Relaxed structures: R-3m RbTbS2(10-11) on P63/mmc MoTe2(0001)

4 cells of RbTbS2(10-11) on 11 of MoTe2(0001), with [2-31-1] along [5-4-10]; the film is strained by +0.7% and −5.0% in the plane and +1.4% along its normal. The learned potential PET-MAD placed the film on the substrate, for up to three pairs of terminations. DFT then relaxed up to 6 Å on each side of the interface, with the rest of the substrate held and the rest of the film rigid, and the same atoms of each slab alone.

The interface (44 Mo, 24 Rb, 48 S, 24 Tb and 88 Te atoms), relaxed in r2SCAN+rVV10:
228
Lattice="-1.7729 9.2123 0 -12.4104 -3.0708 0 0 0 64" pbc="T T F"
Te -10.642 -2.047 7.489
Te -12.415 1.024 7.489
Te -8.87 1.024 7.489
Te -5.324 1.024 7.489
Te -1.778 1.024 7.489
Te -10.642 4.094 7.489
Te -7.097 4.094 7.489
Te -3.551 4.094 7.489
Te -8.87 7.165 7.489
Te -5.324 7.165 7.489
Te -1.778 7.165 7.489
Mo -12.417 -1.023 9.278
Mo -8.872 -1.023 9.278
Mo -5.326 -1.023 9.278
Mo -10.644 2.048 9.278
Mo -7.099 2.048 9.278
Mo -3.553 2.048 9.278
Mo -12.417 5.119 9.278
Mo -8.872 5.119 9.278
Mo -5.326 5.119 9.278
Mo -1.78 5.119 9.278
Mo -3.553 8.19 9.278
Te -10.643 -2.047 11.072
Te -12.416 1.024 11.072
Te -8.87 1.023 11.072
Te -5.325 1.024 11.072
Te -1.779 1.024 11.072
Te -10.643 4.094 11.072
Te -7.098 4.094 11.072
Te -3.552 4.094 11.072
Te -8.87 7.165 11.072
Te -5.325 7.165 11.072
Te -1.779 7.165 11.072
Te -12.41 -1.024 14.55
Te -8.865 -1.024 14.55
Te -5.319 -1.024 14.55
Te -10.637 2.047 14.55
Te -7.092 2.047 14.55
Te -3.546 2.047 14.55
Te -12.41 5.118 14.55
Te -8.865 5.118 14.55
Te -5.319 5.118 14.55
Te -1.773 5.118 14.55
Te -3.546 8.189 14.55
Mo -10.637 -2.047 16.345
Mo -12.41 1.024 16.345
Mo -8.865 1.024 16.345
Mo -5.319 1.024 16.345
Mo -1.773 1.024 16.345
Mo -10.637 4.094 16.345
Mo -7.092 4.094 16.345
Mo -3.546 4.094 16.345
Mo -8.865 7.165 16.345
Mo -5.319 7.165 16.345
Mo -1.773 7.165 16.345
Te -12.41 -1.024 18.141
Te -8.865 -1.024 18.141
Te -5.319 -1.024 18.141
Te -10.637 2.047 18.141
Te -7.092 2.047 18.141
Te -3.546 2.047 18.141
Te -12.41 5.118 18.141
Te -8.865 5.118 18.141
Te -5.319 5.118 18.141
Te -1.773 5.118 18.141
Te -3.546 8.189 18.141
Te -10.637 -2.047 21.67
Te -12.41 1.024 21.67
Te -8.865 1.024 21.67
Te -5.319 1.024 21.67
Te -1.773 1.024 21.67
Te -10.637 4.094 21.67
Te -7.092 4.094 21.67
Te -3.546 4.094 21.67
Te -8.865 7.165 21.67
Te -5.319 7.165 21.67
Te -1.773 7.165 21.67
Mo -12.41 -1.024 23.465
Mo -8.865 -1.024 23.465
Mo -5.319 -1.024 23.465
Mo -10.637 2.047 23.465
Mo -7.092 2.047 23.465
Mo -3.546 2.047 23.465
Mo -12.41 5.118 23.465
Mo -8.865 5.118 23.465
Mo -5.319 5.118 23.465
Mo -1.773 5.118 23.465
Mo -3.546 8.189 23.465
Te -10.637 -2.047 25.26
Te -12.41 1.024 25.26
Te -8.865 1.024 25.26
Te -5.319 1.024 25.26
Te -1.773 1.024 25.26
Te -10.637 4.094 25.26
Te -7.092 4.094 25.26
Te -3.546 4.094 25.26
Te -8.865 7.165 25.26
Te -5.319 7.165 25.26
Te -1.773 7.165 25.26
Te -12.41 -1.045 28.748
Te -5.311 -1.047 28.742
Te -10.633 2.023 28.733
Te -7.092 2.022 28.737
Te -3.544 2.027 28.743
Te -12.409 5.116 28.732
Te -8.86 5.091 28.744
Te -5.315 5.1 28.733
Te -1.764 5.112 28.749
Te -3.554 8.175 28.738
Te -8.865 -1.032 28.752
Mo -10.637 -2.066 30.544
Mo -12.388 1.003 30.535
Mo -8.866 1.024 30.547
Mo -5.325 1.002 30.531
Mo -1.776 0.997 30.542
Mo -10.657 4.062 30.523
Mo -7.071 4.059 30.532
Mo -3.556 4.08 30.526
Mo -8.859 7.149 30.527
Mo -5.312 7.136 30.542
Mo -1.772 7.186 30.529
Te -12.409 -1.046 32.334
Te -8.861 -1.033 32.324
Te -5.31 -1.042 32.325
Te -7.082 2.025 32.345
Te -3.555 2.026 32.318
Te -12.404 5.105 32.341
Te -8.866 5.067 32.279
Te -5.313 5.09 32.343
Te -1.768 5.137 32.277
Te -3.55 8.17 32.349
Te -10.64 2.037 32.354
Rb -1.836 3.417 35.298
Rb -8.848 6.749 35.29
S -11.074 0.346 35.907
S -1.303 0.401 35.943
S -8.454 3.556 35.956
S -5.75 6.533 35.952
Tb -11.403 -2.033 37.105
Tb -8.813 1.152 37.079
Tb -6.121 4.14 37.099
Tb -3.458 7.246 37.098
S -8.756 -1.532 37.892
S -6.17 1.509 37.865
S -13.232 4.564 37.903
S -3.447 4.571 37.883
Rb -3.007 1.534 38.553
Rb -12.662 1.597 38.587
Rb -10.084 4.643 38.579
Rb -7.337 7.76 38.622
S -12.173 -1.402 39.562
S -9.52 1.673 39.577
S -6.852 4.744 39.571
S -4.192 7.801 39.582
Tb -9.572 -0.947 40.477
Tb -6.917 2.125 40.466
Tb -4.248 5.187 40.478
Tb -1.594 8.264 40.472
S -7.046 -0.437 41.418
S -4.387 2.634 41.418
S -11.478 5.705 41.418
S -1.727 5.705 41.418
Rb -3.852 -0.36 42.222
Rb -10.944 2.711 42.222
Rb -1.193 2.711 42.222
Rb -8.285 5.782 42.222
S -10.413 -0.281 43.026
S -7.753 2.789 43.026
S -5.094 5.86 43.026
S -2.435 8.931 43.026
Tb -7.864 0.251 43.984
Tb -5.204 3.321 43.984
Tb -12.296 6.392 43.984
Tb -2.545 6.392 43.984
S -5.316 0.778 44.944
S -12.407 3.849 44.944
S -2.656 3.849 44.944
S -9.748 6.919 44.944
Rb -11.873 0.855 45.748
Rb -2.122 0.855 45.748
Rb -9.214 3.926 45.748
Rb -6.554 6.997 45.748
S -11.342 -2.137 46.552
S -8.682 0.934 46.552
S -6.023 4.004 46.552
S -3.363 7.075 46.552
Tb -8.792 -1.605 47.51
Tb -6.133 1.465 47.51
Tb -13.225 4.536 47.51
Tb -3.474 4.536 47.51
S -6.244 -1.078 48.47
S -13.336 1.993 48.47
S -3.585 1.993 48.47
S -10.677 5.064 48.47
Rb -12.802 -1.001 49.274
Rb -10.142 2.07 49.274
Rb -7.483 5.141 49.274
Rb -4.824 8.211 49.274
S -9.611 -0.922 50.078
S -6.952 2.148 50.078
S -4.292 5.219 50.078
S -1.633 8.29 50.078
Tb -7.08 -0.412 51.024
Tb -4.439 2.667 51.032
Tb -11.531 5.738 51.032
Tb -1.761 5.73 51.024
S -4.484 0.052 51.894
S -11.575 3.123 51.894
S -1.84 3.108 51.888
S -8.931 6.179 51.888
Rb -11.001 0.142 52.912
Rb -1.323 0.104 52.913
Rb -8.414 3.175 52.913
Rb -5.682 6.283 52.912
S -7.823 0.192 53.593
S -2.504 6.334 53.593
S -5.24 3.263 53.654
S -12.331 6.334 53.654
Tb -5.18 0.574 54.397
Tb -12.272 3.645 54.397
Tb -2.562 3.712 54.359
Tb -9.654 6.783 54.359
S -12.648 1.25 55.494
S -2.895 1.34 55.533
S -9.987 4.411 55.533
S -7.329 7.392 55.494
Rb -12.27 -1.722 56.535
Rb -6.951 4.419 56.535

The strained slab of R-3m RbTbS2(10-11) alone (24 Rb, 48 S and 24 Tb atoms), relaxed in r2SCAN+rVV10:
96
Lattice="-1.7729 9.2123 0 -12.4104 -3.0708 0 0 0 35.84" pbc="T T F"
Rb -1.739 3.435 7.124
Rb -8.832 6.496 7.117
S -11.11 0.374 8.122
S -5.792 6.516 8.12
S -1.357 0.46 8.16
S -8.448 3.527 8.16
Tb -11.442 -2.004 9.304
Tb -8.819 1.129 9.275
Tb -6.124 4.137 9.305
Tb -3.504 7.274 9.274
S -8.756 -1.56 10.013
S -3.438 4.584 10.013
S -6.174 1.51 10.075
S -13.268 4.58 10.074
Rb -12.686 1.603 10.756
Rb -3.004 1.567 10.757
Rb -10.1 4.633 10.755
Rb -7.368 7.745 10.756
S -12.172 -1.393 11.77
S -9.529 1.662 11.767
S -6.854 4.748 11.77
S -4.211 7.805 11.767
Tb -9.567 -0.955 12.646
Tb -6.923 2.123 12.649
Tb -4.249 5.187 12.646
Tb -1.605 8.265 12.649
S -7.052 -0.437 13.596
S -4.393 2.634 13.596
S -11.484 5.705 13.596
S -1.733 5.705 13.596
Rb -3.859 -0.36 14.4
Rb -10.95 2.711 14.4
Rb -1.199 2.711 14.4
Rb -8.291 5.782 14.4
S -10.419 -0.281 15.204
S -7.76 2.789 15.204
S -5.1 5.86 15.204
S -2.441 8.931 15.204
Tb -7.87 0.251 16.163
Tb -5.21 3.321 16.163
Tb -12.302 6.392 16.163
Tb -2.551 6.392 16.163
S -5.322 0.778 17.122
S -12.413 3.849 17.122
S -2.662 3.849 17.122
S -9.754 6.92 17.122
Rb -11.879 0.855 17.926
Rb -2.128 0.855 17.926
Rb -9.22 3.926 17.926
Rb -6.56 6.997 17.926
S -11.348 -2.137 18.73
S -8.688 0.934 18.73
S -6.029 4.004 18.73
S -3.37 7.075 18.73
Tb -8.798 -1.605 19.689
Tb -6.139 1.466 19.689
Tb -13.231 4.536 19.689
Tb -3.48 4.536 19.689
S -6.25 -1.078 20.648
S -13.342 1.993 20.648
S -3.591 1.993 20.648
S -10.683 5.064 20.648
Rb -10.148 2.07 21.452
Rb -0.397 2.07 21.452
Rb -7.489 5.141 21.452
Rb -4.83 8.211 21.452
S -9.617 -0.922 22.256
S -6.958 2.149 22.256
S -4.298 5.219 22.256
S -1.639 8.29 22.256
Tb -7.086 -0.411 23.202
Tb -4.445 2.667 23.21
Tb -11.537 5.738 23.21
Tb -1.767 5.73 23.202
S -4.49 0.052 24.072
S -11.581 3.123 24.072
S -1.846 3.108 24.066
S -8.938 6.179 24.066
Rb -11.007 0.142 25.09
Rb -1.329 0.104 25.091
Rb -8.42 3.175 25.091
Rb -5.688 6.283 25.09
S -7.829 0.193 25.771
S -5.246 3.263 25.832
S -12.338 6.334 25.832
S -2.51 6.334 25.771
Tb -2.568 3.712 26.538
Tb -9.66 6.783 26.538
Tb -5.186 0.574 26.575
Tb -12.278 3.645 26.575
S -12.654 1.251 27.673
S -2.901 1.34 27.712
S -9.993 4.411 27.712
S -7.335 7.392 27.673
Rb -12.276 -1.722 28.713
Rb -6.957 4.42 28.713
